Relaxed surfaces of NaGaTiO4 (Pmmn)

Miller indices refer to the conventional cell with roughly a = 6.0 Å, b = 11.2 Å, c = 5.2 Å. A slab's termination, or an adsorbate's site, needn't be the most stable one. Unless it was free, the lattice is the bulk crystal's, which may come from another functional.

A (010) slab with H2O added as an adsorbate (16 Ga, 2 H, 16 Na, 65 O and 16 Ti atoms), relaxed in r2SCAN+U with the first 36 atoms held:
115
Lattice="10.2789 0 0 0 11.7275 0 0 0 26.1491" pbc="T T F"
Na 2.734 4.53 6.459
Na 7.872 4.53 6.46
Na 0.058 11.609 6.531
Na 5.202 11.612 6.532
O 1.817 0.052 7.913
O 6.958 0.052 7.916
O 1.812 3.037 7.915
O 6.95 3.036 7.915
O 1.806 5.869 7.948
O 1.785 8.917 7.934
O 6.924 8.918 7.935
O 4.32 1.497 7.954
O 9.46 1.495 7.954
O 4.284 4.466 8.029
O 9.422 4.466 8.03
O 6.946 5.869 7.952
O 4.285 7.388 7.95
O 9.424 7.387 7.952
O 4.327 10.377 8.101
O 9.467 10.376 8.102
Ti 2.569 7.407 8.728
Ti 7.707 7.411 8.731
Ti 2.57 1.523 8.751
Ti 7.71 1.527 8.752
Ga 0.036 2.997 8.893
Ga 5.175 2.997 8.895
Ga 0.022 5.94 8.951
Ga 5.162 5.94 8.951
Ga 0.02 8.849 8.962
Ga 5.159 8.849 8.962
Ti 2.588 10.308 9.09
Ti 7.727 10.312 9.094
Ga 5.102 0.087 9.276
Ga 10.244 0.088 9.276
Ti 2.592 4.471 9.305
Ti 7.732 4.475 9.307
O 0.916 1.575 9.936
O 6.054 1.577 9.945
O 0.902 7.394 9.897
O 6.043 7.394 9.9
O 0.853 4.456 10.016
O 5.993 4.453 10.017
O 3.386 8.847 10.015
O 8.522 8.847 10.017
O 3.347 0.098 10.08
O 8.489 0.096 10.088
O 3.412 2.965 10.052
O 8.547 2.972 10.052
O 3.396 5.949 10.064
O 8.539 5.945 10.084
O 0.89 10.328 10.061
O 6.029 10.327 10.064
Na 2.349 1.418 11.825
Na 4.613 4.072 11.806
Na 9.655 4.375 11.817
Na 2.341 7.289 11.789
Na 7.48 7.324 11.811
Na 4.553 10.012 11.837
Na 9.638 10.1 11.811
Na 7.506 1.456 11.858
O 3.361 5.852 13.527
O 3.39 2.875 13.589
O 8.508 2.895 13.615
O 0.87 4.371 13.585
O 6.04 4.359 13.6
O 8.51 5.861 13.623
O 3.405 8.724 13.58
O 8.537 8.765 13.567
O 0.855 10.222 13.582
O 5.972 10.229 13.65
O 3.401 11.713 13.574
O 8.527 11.707 13.578
O 0.912 1.427 13.687
O 0.913 7.297 13.685
O 6.054 7.35 13.711
O 6.043 1.426 13.774
Ti 2.598 10.23 14.339
Ti 2.6 4.345 14.44
Ga 5.111 5.855 14.379
Ti 7.697 10.241 14.359
Ga 10.272 2.872 14.556
Ti 7.738 4.364 14.572
Ga 0 5.855 14.576
Ga 0.014 8.754 14.609
Ga 0.019 11.713 14.631
Ga 5.169 2.892 14.706
Ga 5.148 11.704 14.733
Ga 5.162 8.756 14.768
Ti 2.564 1.43 14.893
Ti 7.699 1.445 14.941
Ti 2.55 7.294 14.872
Ti 7.717 7.284 14.912
O 4.306 4.411 15.535
O 9.476 4.371 15.582
O 4.241 10.223 15.632
O 9.46 10.236 15.594
O 4.267 1.436 15.696
O 9.444 1.433 15.654
O 1.781 2.948 15.684
O 6.925 2.951 15.734
O 1.785 5.791 15.702
O 6.939 5.821 15.734
O 4.302 7.243 15.678
O 9.454 7.324 15.665
O 1.795 8.794 15.667
O 6.946 8.815 15.729
O 1.786 11.639 15.665
O 6.954 11.628 15.727
H 10.092 9.971 16.977
Na 0.776 4.33 17.109
Na 5.204 5.642 17.123
Na 2.447 10.238 17.259
Na 7.884 10.244 17.271
H 0.112 8.71 17.77
O 0.032 9.661 17.929

A (010) slab with H2O added as an adsorbate (16 Ga, 2 H, 16 Na, 65 O and 16 Ti atoms), relaxed in r2SCAN+U with the first 36 atoms held:
115
Lattice="10.2789 0 0 0 11.7275 0 0 0 26.1491" pbc="T T F"
Na 2.734 4.53 6.459
Na 7.872 4.53 6.46
Na 0.058 11.609 6.531
Na 5.202 11.612 6.532
O 1.817 0.052 7.913
O 6.958 0.052 7.916
O 1.812 3.037 7.915
O 6.95 3.036 7.915
O 1.806 5.869 7.948
O 1.785 8.917 7.934
O 6.924 8.918 7.935
O 4.32 1.497 7.954
O 9.46 1.495 7.954
O 4.284 4.466 8.029
O 9.422 4.466 8.03
O 6.946 5.869 7.952
O 4.285 7.388 7.95
O 9.424 7.387 7.952
O 4.327 10.377 8.101
O 9.467 10.376 8.102
Ti 2.569 7.407 8.728
Ti 7.707 7.411 8.731
Ti 2.57 1.523 8.751
Ti 7.71 1.527 8.752
Ga 0.036 2.997 8.893
Ga 5.175 2.997 8.895
Ga 0.022 5.94 8.951
Ga 5.162 5.94 8.951
Ga 0.02 8.849 8.962
Ga 5.159 8.849 8.962
Ti 2.588 10.308 9.09
Ti 7.727 10.312 9.094
Ga 5.102 0.087 9.276
Ga 10.244 0.088 9.276
Ti 2.592 4.471 9.305
Ti 7.732 4.475 9.307
O 0.917 1.575 9.937
O 6.056 1.575 9.939
O 0.902 7.394 9.898
O 6.041 7.393 9.901
O 0.853 4.457 10.017
O 5.994 4.457 10.017
O 3.384 8.846 10.014
O 8.522 8.846 10.015
O 3.346 0.097 10.079
O 8.488 0.096 10.083
O 3.412 2.972 10.051
O 8.549 2.972 10.053
O 3.399 5.947 10.075
O 8.539 5.945 10.083
O 0.89 10.326 10.061
O 6.028 10.326 10.062
Na 2.355 1.426 11.83
Na 4.575 4.323 11.808
Na 9.659 4.341 11.81
Na 2.312 7.306 11.796
Na 7.455 7.304 11.827
Na 4.543 10.016 11.829
Na 9.668 10.027 11.825
Na 7.505 1.429 11.85
O 3.394 5.812 13.548
O 3.392 2.857 13.555
O 8.509 2.858 13.626
O 0.855 4.335 13.566
O 6.022 4.333 13.628
O 8.505 5.816 13.623
O 3.375 8.705 13.559
O 8.514 8.708 13.576
O 0.835 10.195 13.613
O 5.974 10.19 13.628
O 3.382 11.687 13.561
O 8.519 11.687 13.579
O 0.894 1.391 13.724
O 6.052 1.386 13.736
O 0.883 7.29 13.712
O 6.038 7.291 13.745
Ti 2.576 10.207 14.325
Ti 7.717 10.202 14.341
Ti 2.562 4.336 14.369
Ti 7.744 4.334 14.522
Ga 5.135 2.84 14.59
Ga 10.272 2.842 14.621
Ga 5.132 5.824 14.584
Ga 10.271 5.831 14.61
Ga 0.01 8.731 14.714
Ga 5.16 8.726 14.742
Ga 0.003 11.67 14.685
Ga 5.152 11.666 14.695
Ti 2.552 1.401 14.899
Ti 7.688 1.405 14.94
Ti 2.55 7.283 14.864
Ti 7.692 7.262 14.934
O 4.297 4.331 15.57
O 9.493 4.339 15.609
O 1.784 5.759 15.65
O 4.259 10.197 15.597
O 9.409 10.201 15.599
O 4.275 1.406 15.661
O 9.42 1.395 15.685
O 1.788 2.928 15.671
O 6.907 2.913 15.745
O 6.907 5.759 15.742
O 4.262 7.248 15.682
O 9.421 7.275 15.687
O 1.801 8.783 15.698
O 6.933 8.787 15.727
O 1.799 11.611 15.693
O 6.931 11.604 15.716
H 3.655 4.579 16.996
Na 5.91 4.343 17.208
Na 0.993 4.358 17.191
Na 2.717 10.212 17.188
Na 7.88 10.204 17.201
H 3.427 5.836 17.795
O 3.475 4.884 17.947

A (010) slab (16 Ga, 16 Na, 64 O and 16 Ti atoms), relaxed in r2SCAN+U with the first 36 atoms held:
112
Lattice="10.2789 0 0 0 11.7275 0 0 0 26.1491" pbc="T T F"
Na 2.734 4.53 6.459
Na 7.872 4.53 6.46
Na 0.058 11.609 6.531
Na 5.202 11.612 6.532
O 1.817 0.052 7.913
O 6.958 0.052 7.916
O 1.812 3.037 7.915
O 6.95 3.036 7.915
O 1.806 5.869 7.948
O 1.785 8.917 7.934
O 6.924 8.918 7.935
O 4.32 1.497 7.954
O 9.46 1.495 7.954
O 4.284 4.466 8.029
O 9.422 4.466 8.03
O 6.946 5.869 7.952
O 4.285 7.388 7.95
O 9.424 7.387 7.952
O 4.327 10.377 8.101
O 9.467 10.376 8.102
Ti 2.569 7.407 8.728
Ti 7.707 7.411 8.731
Ti 2.57 1.523 8.751
Ti 7.71 1.527 8.752
Ga 0.036 2.997 8.893
Ga 5.175 2.997 8.895
Ga 0.022 5.94 8.951
Ga 5.162 5.94 8.951
Ga 0.02 8.849 8.962
Ga 5.159 8.849 8.962
Ti 2.588 10.308 9.09
Ti 7.727 10.312 9.094
Ga 5.102 0.087 9.276
Ga 10.244 0.088 9.276
Ti 2.592 4.471 9.305
Ti 7.732 4.475 9.307
O 0.917 1.576 9.938
O 6.056 1.575 9.938
O 0.902 7.393 9.899
O 6.041 7.393 9.9
O 0.854 4.457 10.016
O 5.993 4.457 10.017
O 3.384 8.846 10.014
O 8.523 8.846 10.016
O 3.347 0.097 10.08
O 8.488 0.097 10.083
O 3.411 2.972 10.052
O 8.55 2.972 10.051
O 3.399 5.946 10.077
O 8.54 5.945 10.081
O 0.89 10.326 10.062
O 6.028 10.326 10.062
Na 2.359 1.424 11.839
Na 7.498 1.422 11.84
Na 4.548 4.33 11.808
Na 9.687 4.329 11.807
Na 2.315 7.294 11.813
Na 7.455 7.296 11.815
Na 4.535 10.021 11.826
Na 9.676 10.019 11.825
O 3.374 2.838 13.59
O 8.514 2.839 13.589
O 0.877 4.32 13.597
O 6.017 4.32 13.597
O 3.373 5.804 13.586
O 8.512 5.805 13.587
O 3.378 8.693 13.568
O 8.519 8.694 13.566
O 0.836 10.178 13.62
O 5.976 10.179 13.619
O 3.383 11.673 13.572
O 8.522 11.673 13.572
O 0.904 1.371 13.727
O 6.043 1.372 13.727
O 0.898 7.274 13.726
O 6.037 7.274 13.727
Ti 2.577 10.189 14.331
Ti 7.718 10.187 14.33
Ti 2.596 4.323 14.469
Ti 7.735 4.321 14.467
Ga 5.13 2.829 14.581
Ga 10.27 2.828 14.582
Ga 5.13 5.813 14.579
Ga 10.271 5.813 14.58
Ga 0.016 8.714 14.72
Ga 5.157 8.714 14.721
Ga 0.009 11.654 14.692
Ga 5.149 11.654 14.693
Ti 2.552 1.389 14.918
Ti 7.691 1.388 14.919
Ti 2.555 7.255 14.908
Ti 7.693 7.251 14.909
O 4.318 4.322 15.573
O 9.458 4.322 15.573
O 4.267 10.184 15.599
O 9.407 10.185 15.599
O 4.279 1.389 15.674
O 9.419 1.39 15.673
O 1.775 2.9 15.717
O 6.916 2.9 15.716
O 1.775 5.744 15.711
O 6.915 5.744 15.711
O 4.278 7.249 15.677
O 9.417 7.25 15.676
O 1.797 8.77 15.712
O 6.937 8.77 15.711
O 1.796 11.593 15.706
O 6.934 11.594 15.707
Na 0.77 4.325 17.106
Na 5.909 4.324 17.105
Na 2.73 10.185 17.182
Na 7.869 10.185 17.182
